Relaxed structures from a DFT study of these cases:
- MoOF4 adsorbed on a full inhibitor layer of butanethiol (bound by BuSH → C4H9S* + ½ H2; 5.6 per nm²) on bare TiN(100)
- the reaction [C4H9S]* + MoOF4 → F* + [C4H9S]MoOF3* at a full inhibitor layer of butanethiol (bound by BuSH → C4H9S* + ½ H2; 5.6 per nm²) on bare TiN(100)
- the reaction MoOF4 → MoOF3* + F* at a full inhibitor layer of butanethiol (bound by BuSH → C4H9S* + ½ H2; 5.6 per nm²) on bare TiN(100)
- MoOF4 adsorbed on a full inhibitor layer of butanethiol (bound by BuSH → C4H9S* + ½ H2; 5.6 per nm²), less one molecule per cell, on bare TiN(100)
- the reaction MoOF4 → MoOF3* + F* at a full inhibitor layer of butanethiol (bound by BuSH → C4H9S* + ½ H2; 5.6 per nm²), less one molecule per cell, on bare TiN(100)
- the reaction [C4H9S]* + MoOF4 → F* + [C4H9S]MoOF3* at a full inhibitor layer of butanethiol (bound by BuSH → C4H9S* + ½ H2; 5.6 per nm²), less one molecule per cell, on bare TiN(100)
- the reaction MoOF4 → MoOF4* (between the inhibitors) at a full inhibitor layer of butanethiol (bound by BuSH → C4H9S* + ½ H2; 5.6 per nm²), less one molecule per cell, on bare TiN(100)

They can include metastable forms and reference structures, such as a clean host or a free molecule. Learned potentials proposed many of the starting structures, and made any amorphous part.

A slab (C36F4H81MoN80OS9Ti80), relaxed in r2SCAN+rVV10 with the first 80 atoms held:
292
Lattice="13.3585 0 0 0 13.3585 0 0 0 30" pbc="T T F"
N 0 0 6
N 6.679 0 6
Ti 4.676 0.668 6
Ti 11.355 0.668 6
N 2.672 1.336 6
N 9.351 1.336 6
Ti 0.668 2.004 6
Ti 7.347 2.004 6
N 5.343 2.672 6
N 12.023 2.672 6
Ti 3.34 3.34 6
Ti 10.019 3.34 6
N 1.336 4.008 6
N 8.015 4.008 6
Ti 6.011 4.676 6
Ti 12.691 4.676 6
N 4.008 5.343 6
N 10.687 5.343 6
Ti 2.004 6.011 6
Ti 8.683 6.011 6
N 0 6.679 6
N 6.679 6.679 6
Ti 4.676 7.347 6
Ti 11.355 7.347 6
N 2.672 8.015 6
N 9.351 8.015 6
Ti 0.668 8.683 6
Ti 7.347 8.683 6
N 5.343 9.351 6
N 12.023 9.351 6
Ti 3.34 10.019 6
Ti 10.019 10.019 6
N 1.336 10.687 6
N 8.015 10.687 6
Ti 6.011 11.355 6
Ti 12.691 11.355 6
N 4.008 12.023 6
N 10.687 12.023 6
Ti 2.004 12.691 6
Ti 8.683 12.691 6
Ti 0 0 8.112
Ti 6.679 0 8.112
N 4.676 0.668 8.112
N 11.355 0.668 8.112
Ti 2.672 1.336 8.112
Ti 9.351 1.336 8.112
N 0.668 2.004 8.112
N 7.347 2.004 8.112
Ti 5.343 2.672 8.112
Ti 12.023 2.672 8.112
N 3.34 3.34 8.112
N 10.019 3.34 8.112
Ti 1.336 4.008 8.112
Ti 8.015 4.008 8.112
N 6.011 4.676 8.112
N 12.691 4.676 8.112
Ti 4.008 5.343 8.112
Ti 10.687 5.343 8.112
N 2.004 6.011 8.112
N 8.683 6.011 8.112
Ti 0 6.679 8.112
Ti 6.679 6.679 8.112
N 4.676 7.347 8.112
N 11.355 7.347 8.112
Ti 2.672 8.015 8.112
Ti 9.351 8.015 8.112
N 0.668 8.683 8.112
N 7.347 8.683 8.112
Ti 5.343 9.351 8.112
Ti 12.023 9.351 8.112
N 3.34 10.019 8.112
N 10.019 10.019 8.112
Ti 1.336 10.687 8.112
Ti 8.015 10.687 8.112
N 6.011 11.355 8.112
N 12.691 11.355 8.112
Ti 4.008 12.023 8.112
Ti 10.687 12.023 8.112
N 2.004 12.691 8.112
N 8.683 12.691 8.112
Ti 4.661 0.662 10.224
Ti 11.378 0.695 10.236
Ti 0.659 2.003 10.244
Ti 7.362 2.016 10.225
Ti 3.34 3.331 10.232
Ti 10.033 3.315 10.247
N 1.341 4.007 10.244
Ti 5.993 4.666 10.237
Ti 12.691 4.654 10.231
N 10.688 5.335 10.25
Ti 1.987 6.012 10.231
Ti 8.683 6.014 10.22
Ti 11.344 7.348 10.232
Ti 4.683 7.35 10.224
Ti 0.675 8.692 10.22
Ti 7.332 8.674 10.232
Ti 3.322 10.009 10.23
Ti 10.028 10.023 10.221
Ti 6.025 11.356 10.216
Ti 12.676 11.354 10.243
Ti 2.015 12.703 10.22
Ti 8.679 12.685 10.236
N 6.676 0.008 10.262
N 2.669 1.341 10.254
N 9.357 1.324 10.268
N 5.346 2.663 10.27
N 12.029 2.676 10.272
N 8.016 4.014 10.27
N 3.997 5.346 10.276
N 6.678 6.666 10.268
N 13.346 6.683 10.266
N 2.672 8.006 10.265
N 9.342 8.021 10.262
N 12.024 9.347 10.267
N 5.335 9.357 10.265
N 1.328 10.698 10.268
N 8.019 10.676 10.265
N 4.012 12.009 10.262
N 10.684 12.035 10.272
N 0.007 13.35 10.286
N 11.407 0.693 12.238
N 7.417 2.037 12.245
N 6.072 11.382 12.241
N 2.069 12.711 12.232
N 4.625 0.623 12.26
N 0.687 1.994 12.296
N 3.368 3.345 12.322
N 9.983 3.304 12.316
Ti 1.332 4.014 12.328
N 5.944 4.641 12.298
N 12.7 4.702 12.289
Ti 10.692 5.321 12.284
N 1.931 6.003 12.273
N 8.733 6.042 12.261
N 11.283 7.324 12.283
N 4.727 7.373 12.253
N 7.274 8.648 12.286
N 0.719 8.713 12.263
N 3.271 9.986 12.291
N 10.073 10.048 12.259
N 12.611 11.329 12.299
N 8.604 12.65 12.279
Ti 6.68 0.015 12.367
Ti 9.373 1.319 12.371
Ti 5.353 2.65 12.366
Ti 8.001 4.038 12.383
Ti 3.996 5.372 12.377
Ti 6.696 6.65 12.374
Ti 13.346 6.727 12.369
Ti 2.683 7.994 12.384
Ti 9.337 8.035 12.371
Ti 12.027 9.327 12.375
Ti 5.332 9.368 12.375
Ti 1.321 10.698 12.385
Ti 8.026 10.659 12.366
Ti 4.027 11.989 12.36
Ti 10.671 12.039 12.39
Ti 0.015 13.338 12.407
Ti 2.696 1.322 12.497
Ti 12.061 2.7 12.734
F 2.629 1.392 14.296
F 12.575 1.576 14.42
O 1.536 3.963 14.385
S 10.172 0.037 14.522
S 6.302 1.423 14.477
S 3.593 6.856 14.528
S 12.942 8.098 14.53
S 8.928 9.395 14.507
S 4.962 10.813 14.496
S 0.948 12.058 14.491
S 7.57 5.398 14.557
S 11.441 4.191 14.679
H 5.4 4.467 14.861
H 6.749 8.551 15.129
H 12.118 11.245 15.125
H 7.976 12.543 15.118
H 4.303 0.288 15.192
Mo 0.234 3.154 15.155
H 10.787 7.245 15.228
H 2.811 9.99 15.217
H 1.423 6.192 15.34
H 9.435 3.219 15.515
C 6.242 4.638 15.54
C 8.921 12.711 15.648
C 5.115 0.801 15.705
C 11.741 7.438 15.732
C 7.695 8.712 15.658
C 3.766 10.192 15.716
C 13.062 11.424 15.654
H 6.61 3.654 15.832
C 2.41 6.279 15.795
H 4.066 2.654 15.964
C 10.416 3.39 15.968
H 8.061 7.73 15.968
H 0.065 10.453 16.001
H 9.295 11.733 15.957
H 2.728 5.279 16.095
H 12.137 6.478 16.074
H 4.154 9.235 16.071
H 10.857 2.407 16.163
H 5.655 0.055 16.295
F 0.752 1.771 16.318
H 12.44 13.323 16.434
H 8.202 1.174 16.532
H 5.592 6.454 16.518
H 7.009 10.546 16.53
H 3.127 12.093 16.481
C 4.573 1.911 16.591
H 11.125 9.325 16.555
H 1.967 8.18 16.68
F 0.085 4.176 16.754
C 5.771 5.404 16.768
C 12.87 12.392 16.812
C 8.72 0.263 16.853
C 11.553 8.382 16.91
C 7.499 9.625 16.858
C 3.586 11.177 16.862
H 4.793 4.987 17.042
H 9.707 5.117 17.017
C 2.346 7.204 16.999
H 2.782 0.868 17.133
H 5.401 2.425 17.093
H 9.698 0.574 17.237
C 10.335 4.244 17.221
H 0.489 12.659 17.227
H 12.533 8.619 17.34
H 8.479 9.912 17.258
H 4.571 11.458 17.255
H 3.354 7.366 17.398
H 11.331 4.611 17.475
H 11.003 11.572 17.5
C 3.6 1.389 17.638
H 9.682 7.542 17.562
H 5.72 8.638 17.558
H 1.748 10.344 17.599
H 7.021 12.51 17.573
H 0.449 6.46 17.686
H 7.605 5.86 17.804
H 2.475 3.222 17.879
C 11.988 11.82 17.914
C 6.687 5.287 17.977
C 10.662 7.781 17.993
C 6.69 8.955 17.959
C 2.738 10.604 17.991
C 7.942 12.943 17.975
H 6.999 4.242 18.088
C 1.449 6.634 18.095
H 8.795 3.058 18.155
H 4.111 0.653 18.27
H 11.09 6.827 18.32
H 7.208 8.038 18.261
H 3.183 9.664 18.334
H 12.412 10.876 18.272
C 9.783 3.456 18.403
H 1.82 5.646 18.388
H 8.528 12.096 18.353
C 3.028 2.509 18.495
H 10.426 2.585 18.578
H 11.414 0.378 18.751
H 6.982 1.358 18.772
H 10.061 9.659 18.908
H 5.938 10.752 18.922
H 2.121 12.493 18.866
H 3.823 3.052 19.017
C 7.601 0.526 19.121
H 0.944 8.515 19.061
C 11.831 12.782 19.083
H 2.334 2.125 19.246
H 5.6 6.75 19.162
C 10.488 8.695 19.198
C 6.478 9.838 19.181
C 2.587 11.554 19.171
C 6.001 5.739 19.26
C 1.357 7.536 19.319
H 5.162 5.08 19.495
H 9.098 5.188 19.513
H 12.798 12.995 19.545
H 8.505 0.948 19.567
H 7.434 10.133 19.621
H 3.56 11.796 19.606
C 9.711 4.298 19.669
H 11.449 8.896 19.678
H 2.343 7.704 19.762
H 7.049 0.008 19.908
H 9.829 8.247 19.944
H 11.171 12.377 19.854
H 10.708 4.632 19.968
H 5.903 9.32 19.951
H 1.972 11.111 19.957
H 6.683 5.729 20.113
H 0.718 7.096 20.087
H 9.282 3.735 20.5

A slab (C36H81N80S9Ti80), relaxed in r2SCAN+rVV10 with the first 80 atoms held:
286
Lattice="13.3585 0 0 0 13.3585 0 0 0 27.5" pbc="T T F"
N 0 0 6
N 6.679 0 6
Ti 4.676 0.668 6
Ti 11.355 0.668 6
N 2.672 1.336 6
N 9.351 1.336 6
Ti 0.668 2.004 6
Ti 7.347 2.004 6
N 5.343 2.672 6
N 12.023 2.672 6
Ti 3.34 3.34 6
Ti 10.019 3.34 6
N 1.336 4.008 6
N 8.015 4.008 6
Ti 6.011 4.676 6
Ti 12.691 4.676 6
N 4.008 5.343 6
N 10.687 5.343 6
Ti 2.004 6.011 6
Ti 8.683 6.011 6
N 0 6.679 6
N 6.679 6.679 6
Ti 4.676 7.347 6
Ti 11.355 7.347 6
N 2.672 8.015 6
N 9.351 8.015 6
Ti 0.668 8.683 6
Ti 7.347 8.683 6
N 5.343 9.351 6
N 12.023 9.351 6
Ti 3.34 10.019 6
Ti 10.019 10.019 6
N 1.336 10.687 6
N 8.015 10.687 6
Ti 6.011 11.355 6
Ti 12.691 11.355 6
N 4.008 12.023 6
N 10.687 12.023 6
Ti 2.004 12.691 6
Ti 8.683 12.691 6
Ti 0 0 8.112
Ti 6.679 0 8.112
N 4.676 0.668 8.112
N 11.355 0.668 8.112
Ti 2.672 1.336 8.112
Ti 9.351 1.336 8.112
N 0.668 2.004 8.112
N 7.347 2.004 8.112
Ti 5.343 2.672 8.112
Ti 12.023 2.672 8.112
N 3.34 3.34 8.112
N 10.019 3.34 8.112
Ti 1.336 4.008 8.112
Ti 8.015 4.008 8.112
N 6.011 4.676 8.112
N 12.691 4.676 8.112
Ti 4.008 5.343 8.112
Ti 10.687 5.343 8.112
N 2.004 6.011 8.112
N 8.683 6.011 8.112
Ti 0 6.679 8.112
Ti 6.679 6.679 8.112
N 4.676 7.347 8.112
N 11.355 7.347 8.112
Ti 2.672 8.015 8.112
Ti 9.351 8.015 8.112
N 0.668 8.683 8.112
N 7.347 8.683 8.112
Ti 5.343 9.351 8.112
Ti 12.023 9.351 8.112
N 3.34 10.019 8.112
N 10.019 10.019 8.112
Ti 1.336 10.687 8.112
Ti 8.015 10.687 8.112
N 6.011 11.355 8.112
N 12.691 11.355 8.112
Ti 4.008 12.023 8.112
Ti 10.687 12.023 8.112
N 2.004 12.691 8.112
N 8.683 12.691 8.112
Ti 4.695 0.655 10.209
Ti 11.373 0.672 10.219
N 2.677 1.336 10.232
Ti 0.652 1.997 10.209
Ti 7.364 2.022 10.241
Ti 10.023 3.321 10.246
Ti 5.997 4.662 10.242
Ti 12.701 4.685 10.222
N 10.682 5.347 10.24
Ti 1.982 6.004 10.24
Ti 8.665 6.025 10.21
Ti 4.682 7.334 10.239
Ti 11.338 7.373 10.222
Ti 0.677 8.689 10.223
Ti 7.329 8.678 10.236
Ti 3.332 10 10.23
Ti 10.024 10.033 10.222
Ti 12.676 11.345 10.23
Ti 6.028 11.356 10.221
Ti 2.017 12.666 10.201
Ti 8.675 12.7 10.244
N 6.686 0.012 10.267
N 9.361 1.331 10.28
N 5.343 2.666 10.271
N 12.026 2.68 10.262
Ti 3.339 3.361 10.254
N 1.329 4.001 10.275
N 8.017 4.015 10.276
N 3.993 5.346 10.281
N 6.673 6.669 10.274
N 13.344 6.692 10.266
N 2.673 7.998 10.273
N 9.338 8.032 10.262
N 5.336 9.352 10.269
N 12.025 9.351 10.265
N 1.331 10.685 10.263
N 8.02 10.684 10.269
N 4.019 12.004 10.255
N 10.683 12.036 10.269
N 0.011 13.342 10.261
N 4.623 0.62 12.235
Ti 2.693 1.333 12.211
N 0.712 1.934 12.24
Ti 10.678 5.349 12.223
N 8.726 6.056 12.242
N 2.079 12.698 12.221
N 11.443 0.693 12.25
N 7.42 2.038 12.299
N 5.941 4.641 12.308
N 12.651 4.744 12.286
N 1.908 5.981 12.297
N 11.278 7.342 12.281
N 4.726 7.371 12.275
N 0.719 8.71 12.26
N 7.277 8.653 12.295
N 3.275 9.98 12.293
N 10.075 10.059 12.255
N 12.631 11.33 12.298
N 6.071 11.385 12.255
N 8.618 12.667 12.299
Ti 6.665 0.039 12.366
Ti 9.388 1.335 12.393
Ti 5.349 2.668 12.381
Ti 12.062 2.666 12.376
N 3.325 3.327 12.443
N 10.037 3.346 12.423
Ti 1.276 3.998 12.369
Ti 8.025 4.023 12.392
Ti 3.971 5.335 12.401
Ti 6.694 6.644 12.377
Ti 13.326 6.724 12.367
Ti 2.686 7.981 12.372
Ti 9.329 8.061 12.368
Ti 12.032 9.341 12.377
Ti 5.337 9.368 12.378
Ti 1.332 10.707 12.371
Ti 8.024 10.681 12.375
Ti 4.031 11.977 12.354
Ti 10.682 12.055 12.378
Ti 0.035 13.317 12.366
S 10.289 0.122 14.503
S 6.026 1.459 14.522
S 13.334 3.011 14.529
S 7.67 5.396 14.545
S 3.585 6.704 14.536
S 12.926 8.187 14.546
S 8.922 9.486 14.513
S 4.93 10.79 14.516
S 0.982 12.18 14.489
H 3.822 0.486 14.625
H 11.983 4.963 14.87
H 1.371 5.96 15.134
H 5.507 4.574 15.201
H 6.748 8.656 15.168
H 2.756 9.952 15.163
H 12.155 11.479 15.237
H 10.722 7.475 15.259
H 8.089 12.782 15.252
C 4.507 0.93 15.361
H 3.468 2.819 15.418
C 12.382 4.184 15.533
H 10.544 3.063 15.613
C 6.458 4.717 15.724
C 2.322 6.041 15.672
C 7.702 8.814 15.684
C 3.707 10.112 15.682
C 13.125 11.63 15.723
C 9.066 12.914 15.727
C 11.683 7.632 15.76
H 4.776 0.118 16.038
H 6.813 3.728 16.024
H 2.63 5.032 15.962
H 8.071 7.831 15.988
H 4.077 9.131 15.99
C 3.816 2.05 16.122
H 12.022 6.67 16.143
H 0.104 10.657 16.088
H 9.396 11.933 16.079
H 1.942 1.015 16.244
H 13.078 4.672 16.221
C 11.26 3.509 16.311
H 12.67 0.239 16.451
H 8.596 1.503 16.477
H 11.127 9.558 16.541
H 5.894 6.594 16.594
H 1.835 7.927 16.56
H 7.07 10.668 16.562
H 3.049 11.959 16.553
H 10.115 5.298 16.655
H 4.534 2.539 16.788
C 9.027 0.572 16.861
C 2.639 1.509 16.928
H 11.681 2.679 16.891
C 6.279 5.626 16.929
C 2.185 6.944 16.891
C 11.539 8.614 16.914
C 7.524 9.727 16.888
C 3.525 11.029 16.883
C 13.022 12.641 16.855
H 1.489 3.331 17.042
H 10.058 0.805 17.143
H 6.454 12.777 17.119
C 10.562 4.491 17.246
H 3.178 7.096 17.33
H 12.535 8.84 17.317
H 8.508 9.976 17.301
H 4.509 11.3 17.284
H 0.663 12.824 17.263
H 7.257 5.812 17.39
H 8.663 3.478 17.503
H 4.349 4.874 17.505
H 0.238 6.296 17.539
H 3.01 0.735 17.611
H 6.406 1.114 17.594
H 9.668 7.825 17.635
H 5.685 8.84 17.565
H 1.705 10.13 17.595
H 11.105 11.983 17.577
C 1.904 2.579 17.716
C 6.748 0.122 17.901
H 11.319 4.955 17.891
C 5.331 5.031 17.966
C 1.244 6.396 17.959
C 10.66 8.066 18.035
C 6.673 9.081 17.976
C 2.695 10.389 17.989
C 12.107 12.173 17.978
C 8.256 0.123 18.1
C 9.487 3.852 18.113
H 1.561 5.387 18.242
H 1.072 2.155 18.286
H 5.691 4.038 18.261
H 7.123 8.124 18.26
H 3.159 9.442 18.285
H 2.571 3.085 18.42
H 11.081 7.12 18.39
H 12.467 11.211 18.36
H 8.598 12.484 18.402
H 9.888 3.01 18.684
H 11.677 0.791 18.761
H 9.076 4.572 18.824
H 6.218 13.207 18.816
H 8.509 0.795 18.927
H 4.819 6.902 18.943
H 10.127 9.993 18.891
H 2.055 12.229 18.949
H 0.837 8.284 18.951
H 6.037 10.904 18.963
C 12.028 13.178 19.118
C 5.184 5.906 19.204
C 1.183 7.278 19.2
C 10.531 9.028 19.208
C 6.517 9.956 19.211
C 2.546 11.288 19.209
H 3.523 11.533 19.634
H 13.012 13.332 19.57
H 6.145 6.034 19.71
H 2.169 7.375 19.661
H 11.506 9.218 19.665
H 7.491 10.185 19.653
H 4.484 5.469 19.92
H 0.503 6.866 19.948
H 11.347 12.845 19.904
H 9.873 8.627 19.982
H 5.911 9.463 19.974
H 1.952 10.808 19.99

A slab (C36F4H81MoN80OS9Ti80), relaxed in r2SCAN+rVV10 with the first 80 atoms held:
292
Lattice="13.3585 0 0 0 13.3585 0 0 0 30" pbc="T T F"
N 0 0 6
N 6.679 0 6
Ti 4.676 0.668 6
Ti 11.355 0.668 6
N 2.672 1.336 6
N 9.351 1.336 6
Ti 0.668 2.004 6
Ti 7.347 2.004 6
N 5.343 2.672 6
N 12.023 2.672 6
Ti 3.34 3.34 6
Ti 10.019 3.34 6
N 1.336 4.008 6
N 8.015 4.008 6
Ti 6.011 4.676 6
Ti 12.691 4.676 6
N 4.008 5.343 6
N 10.687 5.343 6
Ti 2.004 6.011 6
Ti 8.683 6.011 6
N 0 6.679 6
N 6.679 6.679 6
Ti 4.676 7.347 6
Ti 11.355 7.347 6
N 2.672 8.015 6
N 9.351 8.015 6
Ti 0.668 8.683 6
Ti 7.347 8.683 6
N 5.343 9.351 6
N 12.023 9.351 6
Ti 3.34 10.019 6
Ti 10.019 10.019 6
N 1.336 10.687 6
N 8.015 10.687 6
Ti 6.011 11.355 6
Ti 12.691 11.355 6
N 4.008 12.023 6
N 10.687 12.023 6
Ti 2.004 12.691 6
Ti 8.683 12.691 6
Ti 0 0 8.112
Ti 6.679 0 8.112
N 4.676 0.668 8.112
N 11.355 0.668 8.112
Ti 2.672 1.336 8.112
Ti 9.351 1.336 8.112
N 0.668 2.004 8.112
N 7.347 2.004 8.112
Ti 5.343 2.672 8.112
Ti 12.023 2.672 8.112
N 3.34 3.34 8.112
N 10.019 3.34 8.112
Ti 1.336 4.008 8.112
Ti 8.015 4.008 8.112
N 6.011 4.676 8.112
N 12.691 4.676 8.112
Ti 4.008 5.343 8.112
Ti 10.687 5.343 8.112
N 2.004 6.011 8.112
N 8.683 6.011 8.112
Ti 0 6.679 8.112
Ti 6.679 6.679 8.112
N 4.676 7.347 8.112
N 11.355 7.347 8.112
Ti 2.672 8.015 8.112
Ti 9.351 8.015 8.112
N 0.668 8.683 8.112
N 7.347 8.683 8.112
Ti 5.343 9.351 8.112
Ti 12.023 9.351 8.112
N 3.34 10.019 8.112
N 10.019 10.019 8.112
Ti 1.336 10.687 8.112
Ti 8.015 10.687 8.112
N 6.011 11.355 8.112
N 12.691 11.355 8.112
Ti 4.008 12.023 8.112
Ti 10.687 12.023 8.112
N 2.004 12.691 8.112
N 8.683 12.691 8.112
Ti 4.693 0.656 10.215
Ti 11.378 0.674 10.219
N 2.68 1.341 10.231
Ti 0.657 2.008 10.203
Ti 7.364 2.008 10.217
Ti 10.04 3.335 10.229
Ti 6 4.675 10.246
Ti 12.684 4.693 10.237
Ti 1.98 6.003 10.246
Ti 8.662 6.018 10.231
Ti 4.686 7.338 10.243
Ti 11.325 7.353 10.233
Ti 0.668 8.693 10.218
Ti 7.325 8.675 10.245
Ti 3.331 10.005 10.228
Ti 10.022 10.031 10.222
Ti 12.673 11.348 10.229
Ti 6.03 11.358 10.22
Ti 2.017 12.67 10.199
Ti 8.675 12.689 10.239
N 6.685 0.009 10.264
N 9.369 1.329 10.274
N 5.344 2.671 10.272
N 12.033 2.684 10.275
Ti 3.343 3.367 10.251
N 1.328 4.008 10.276
N 8.019 4.007 10.255
N 10.675 5.348 10.258
N 3.995 5.353 10.288
N 6.673 6.67 10.268
N 13.34 6.694 10.273
N 2.668 8.004 10.263
N 9.331 8.028 10.275
N 12.018 9.347 10.265
N 5.335 9.355 10.273
N 1.329 10.689 10.26
N 8.018 10.681 10.269
N 4.019 12.006 10.256
N 10.683 12.036 10.27
N 0.013 13.345 10.26
N 4.618 0.623 12.246
N 11.454 0.696 12.238
Ti 2.694 1.339 12.213
N 0.707 1.944 12.212
N 7.418 2.004 12.233
N 0.714 8.719 12.249
N 10.071 10.055 12.249
N 6.072 11.391 12.246
N 2.082 12.708 12.206
N 10.07 3.318 12.317
N 12.652 4.74 12.313
N 1.905 5.98 12.3
N 8.666 6.022 12.29
N 11.27 7.349 12.272
N 4.721 7.381 12.263
N 7.282 8.665 12.308
N 3.269 9.99 12.293
N 12.629 11.332 12.3
N 8.619 12.671 12.301
Ti 6.667 0.05 12.377
Ti 9.407 1.317 12.384
Ti 5.342 2.678 12.38
Ti 12.076 2.694 12.399
N 3.334 3.34 12.435
Ti 1.302 4 12.398
Ti 8.028 3.963 12.354
N 5.987 4.643 12.353
Ti 3.96 5.369 12.387
Ti 10.66 5.352 12.365
Ti 6.691 6.624 12.426
Ti 13.315 6.716 12.368
Ti 2.656 8.019 12.368
Ti 9.315 8.073 12.367
Ti 12.033 9.349 12.387
Ti 5.339 9.363 12.381
Ti 1.332 10.717 12.372
Ti 8.024 10.696 12.398
Ti 4.03 11.986 12.359
Ti 10.683 12.052 12.388
Ti 0.031 13.327 12.366
F 8.232 3.656 14.255
F 10.362 5.472 14.324
S 10.339 0.172 14.48
S 6.074 1.5 14.499
S 0.271 2.922 14.539
S 3.468 6.941 14.489
S 12.922 8.258 14.532
S 4.948 10.822 14.508
S 1.022 12.191 14.461
S 8.952 9.651 14.55
H 3.821 0.628 14.707
S 7.063 6.146 14.93
H 1.288 6.157 15.158
H 2.803 9.97 15.227
H 12.233 11.421 15.236
H 8.148 12.969 15.35
C 4.608 0.945 15.406
H 4.862 5.294 15.365
H 10.723 7.722 15.368
H 6.813 8.959 15.418
C 2.248 6.282 15.666
C 3.759 10.172 15.723
C 13.2 11.62 15.71
H 3.623 2.825 15.804
H 12.326 4.509 15.831
Mo 9.042 4.898 15.804
C 11.713 7.783 15.818
C 9.156 13.03 15.771
F 10.248 3.443 15.874
C 5.801 5.251 15.91
C 7.795 9.137 15.862
H 4.9 0.048 15.953
H 6.118 4.214 15.985
H 2.607 5.289 15.96
C 13.158 3.841 16.052
H 4.158 9.211 16.057
H 0.223 10.668 16.084
H 9.45 12.026 16.087
H 11.986 6.781 16.157
H 8.167 8.176 16.221
H 0.665 4.436 16.336
H 12.618 0.196 16.415
C 4.09 2.006 16.367
H 3.074 12.03 16.543
H 8.922 1.654 16.568
H 1.69 8.143 16.565
H 11.336 9.735 16.619
H 7.245 11.049 16.7
H 2.232 1.03 16.797
O 9.491 6.123 16.841
C 13.071 12.647 16.822
C 9.255 0.675 16.916
H 11.924 2.301 16.885
H 4.933 2.439 16.912
C 2.107 7.184 16.886
C 3.576 11.125 16.895
F 7.955 3.887 16.987
C 11.72 8.775 16.979
C 7.684 10.101 17.029
H 5.3 6.938 17.123
H 10.313 0.788 17.167
H 0.281 2.109 17.199
C 12.831 2.842 17.159
H 0.713 12.925 17.17
C 5.702 5.928 17.266
H 3.103 7.393 17.293
H 12.756 8.951 17.293
H 4.561 11.432 17.272
H 6.564 13.176 17.263
C 3.097 1.406 17.354
H 8.682 10.327 17.423
H 0.238 6.375 17.592
H 6.769 1.512 17.71
H 6.708 6.052 17.68
H 5.837 9.255 17.733
H 1.796 10.193 17.665
H 11.254 11.866 17.665
H 3.564 0.537 17.829
H 3.858 4.98 17.844
H 9.866 8.161 17.877
C 6.976 0.486 18.022
H 2.219 3.282 17.988
H 11.406 5.151 18
C 1.239 6.578 17.984
C 2.78 10.501 18.036
C 12.265 12.125 18.002
C 6.831 9.483 18.135
C 8.478 0.293 18.174
C 10.903 8.309 18.183
C 4.852 5.161 18.265
H 1.657 5.606 18.269
H 12.716 11.19 18.35
C 2.651 2.381 18.43
H 5.301 4.176 18.429
H 7.267 8.519 18.422
H 3.28 9.582 18.363
C 12.665 3.469 18.545
H 10.512 3.733 18.52
H 11.257 7.322 18.496
H 8.706 12.619 18.463
C 11.416 4.319 18.704
H 0.192 4.066 18.783
H 11.669 0.666 18.863
H 2.062 12.34 18.938
H 6.445 0.297 18.958
H 8.835 0.927 18.993
H 0.71 8.435 18.978
H 1.892 1.94 19.08
H 3.493 2.688 19.053
H 10.517 10.235 19.121
H 6.231 11.326 19.107
C 1.131 7.457 19.222
C 2.607 11.438 19.223
C 12.183 13.108 19.158
H 12.649 2.659 19.282
H 4.325 6.906 19.436
C 10.944 9.261 19.371
C 6.697 10.372 19.362
H 13.182 0.029 19.506
C 4.729 5.901 19.589
H 3.576 11.749 19.622
H 11.348 4.741 19.71
H 2.111 7.625 19.675
H 11.965 9.431 19.722
H 7.675 10.59 19.798
H 0.488 6.997 19.975
H 2.052 10.956 20.032
H 11.642 12.681 20.005
H 5.706 6.012 20.064
H 6.087 9.896 20.133
H 10.371 8.853 20.206
H 4.071 5.38 20.288
